Relaxed surfaces of SnMg6Au3 (P4/mmm)

Miller indices refer to the conventional cell with roughly a = 3.2 Å, c = 18.6 Å. A slab's termination, or an adsorbate's site, needn't be the most stable one. Unless it was free, the lattice is the bulk crystal's, which may come from another functional.

A (001) slab (3 Au, 6 Mg and 1 Sn atoms), relaxed in PBEsol with the first 4 atoms held:
10
Lattice="3.367 0 0 0 3.367 0 0 0 29.2812" pbc="T T F"
Mg 1.683 1.683 12.256
Mg 0 0 14.207
Au 1.683 1.683 15.688
Mg 0 0 17.168
Sn 0 0 7.268
Mg 1.683 1.683 9.27
Au 0 0 10.84
Mg 1.683 1.683 19.116
Au 0 0 20.607
Mg 1.683 1.683 22.065
